Relaxed structures: Im-3m Li(100) on Pm-3n Mo3Ge(100)

2 cells of Li(100) on 1 of Mo3Ge(100), with [011] along [010]; the film is strained by +0.4% and +0.4% in the plane and −0.5% along its normal. The learned potential PET-MAD placed the film on the substrate, for up to three pairs of terminations. DFT then relaxed up to 6 Å on each side of the interface, with the rest of the substrate held and the rest of the film rigid, and the same atoms of each slab alone.

The interface (5 Ge, 14 Li and 15 Mo atoms), relaxed in r2SCAN+rVV10:
34
Lattice="4.9318 0 0 0 4.9318 0 0 0 35.84" pbc="T T F"
Mo 0.004 2.466 6.808
Ge 4.928 0.002 7.523
Mo 2.466 1.224 7.997
Mo 2.464 3.707 7.992
Mo 0.002 2.467 9.118
Mo 1.209 0.001 10.31
Mo 3.724 0 10.308
Ge 2.469 2.468 10.382
Mo 0.002 2.465 11.594
Ge 0 0 12.8
Mo 2.466 1.233 12.8
Mo 2.466 3.699 12.8
Mo 0.003 2.466 14.086
Mo 1.235 0 15.246
Mo 3.704 0.001 15.247
Ge 2.469 2.466 15.233
Mo 0.003 2.467 16.559
Mo 2.474 1.225 17.623
Mo 2.474 3.711 17.623
Ge 0.015 0.001 17.695
Li 0.043 2.471 19.13
Li 3.72 0.006 19.992
Li 1.217 0.008 20.121
Li 2.552 2.474 20.526
Li 0.144 2.485 22.206
Li 2.723 0.019 22.54
Li 0.217 0.021 24.04
Li 2.683 2.487 24.04
Li 2.68 0.023 25.716
Li 0.214 2.489 25.716
Li 0.213 0.028 27.379
Li 2.679 2.494 27.379
Li 2.675 0.03 29.219
Li 0.21 2.496 29.219

The slab of Pm-3n Mo3Ge(100) alone (5 Ge and 15 Mo atoms), relaxed in r2SCAN+rVV10:
20
Lattice="4.9318 0 0 0 4.9318 0 0 0 24" pbc="T T F"
Mo 0.004 2.466 6.574
Ge 4.928 0.002 7.289
Mo 2.466 1.224 7.763
Mo 2.464 3.707 7.758
Mo 0.002 2.467 8.883
Mo 1.209 0.001 10.076
Mo 3.724 0 10.074
Ge 2.469 2.468 10.148
Mo 0.002 2.465 11.36
Ge 0 0 12.566
Mo 2.466 1.233 12.566
Mo 2.466 3.699 12.566
Mo 0.001 2.466 13.866
Mo 1.221 0 15.012
Mo 3.712 0 15.012
Ge 2.466 2.466 14.967
Mo 0 2.466 16.433
Mo 2.466 1.218 17.272
Mo 2.466 3.714 17.274
Ge 0 0 17.545

The strained slab of Im-3m Li(100) alone (14 Li atoms), relaxed in r2SCAN+rVV10:
14
Lattice="4.9318 0 0 0 4.9318 0 0 0 24" pbc="T T F"
Li 2.732 0.037 6.649
Li 0.265 2.502 6.65
Li 0.267 0.035 8.515
Li 2.73 2.501 8.515
Li 2.732 0.033 10.24
Li 0.264 2.498 10.24
Li 0.264 0.03 11.989
Li 2.729 2.496 11.989
Li 2.727 0.032 13.665
Li 0.261 2.498 13.665
Li 0.26 0.037 15.328
Li 2.726 2.503 15.328
Li 2.723 0.039 17.168
Li 0.257 2.505 17.168

The interface (5 Ge, 14 Li and 15 Mo atoms), relaxed in r2SCAN+rVV10:
34
Lattice="4.9318 0 0 0 4.9318 0 0 0 35.84" pbc="T T F"
Ge 2.466 2.467 7.026
Mo 3.692 0.001 7.238
Mo 1.244 4.929 7.242
Mo 0.002 2.466 8.031
Ge 0.002 0.001 9.515
Mo 2.467 1.24 9.455
Mo 2.467 3.697 9.456
Mo 0 2.466 10.589
Mo 1.233 0 11.873
Mo 3.699 0 11.873
Ge 2.466 2.466 11.873
Mo 0 2.459 13.072
Mo 2.465 1.228 14.339
Mo 2.466 3.681 14.337
Ge 0 4.921 14.317
Mo 0 2.446 15.547
Mo 1.236 4.911 16.75
Mo 3.695 4.913 16.749
Ge 2.465 2.459 16.936
Mo 4.931 2.429 17.877
Li 2.464 1.183 19.113
Li 2.466 3.648 19.255
Li 4.93 4.855 19.351
Li 0.005 2.283 20.652
Li 2.475 1.979 21.959
Li 0.018 4.605 22.125
Li 0.014 2.038 23.801
Li 2.48 4.504 23.801
Li 2.478 2.04 25.477
Li 0.012 4.506 25.477
Li 0.011 2.045 27.14
Li 2.477 4.511 27.14
Li 2.473 2.047 28.98
Li 0.007 4.513 28.98

The slab of Pm-3n Mo3Ge(100) alone (5 Ge and 15 Mo atoms), relaxed in r2SCAN+rVV10:
20
Lattice="4.9318 0 0 0 4.9318 0 0 0 24" pbc="T T F"
Ge 2.466 2.467 6.589
Mo 3.692 0.001 6.801
Mo 1.244 4.929 6.805
Mo 0.002 2.466 7.595
Mo 2.467 1.24 9.019
Mo 2.467 3.697 9.019
Ge 0.002 0.001 9.079
Mo 0 2.466 10.152
Mo 1.233 0 11.436
Mo 3.699 0 11.436
Ge 2.466 2.466 11.436
Mo 0 2.467 12.619
Ge 0 0.001 13.886
Mo 2.466 1.236 13.92
Mo 2.466 3.693 13.92
Mo 0 2.465 15.112
Mo 1.238 0.004 16.299
Mo 3.693 0.004 16.3
Ge 2.466 2.474 16.535
Mo 4.931 2.433 17.418
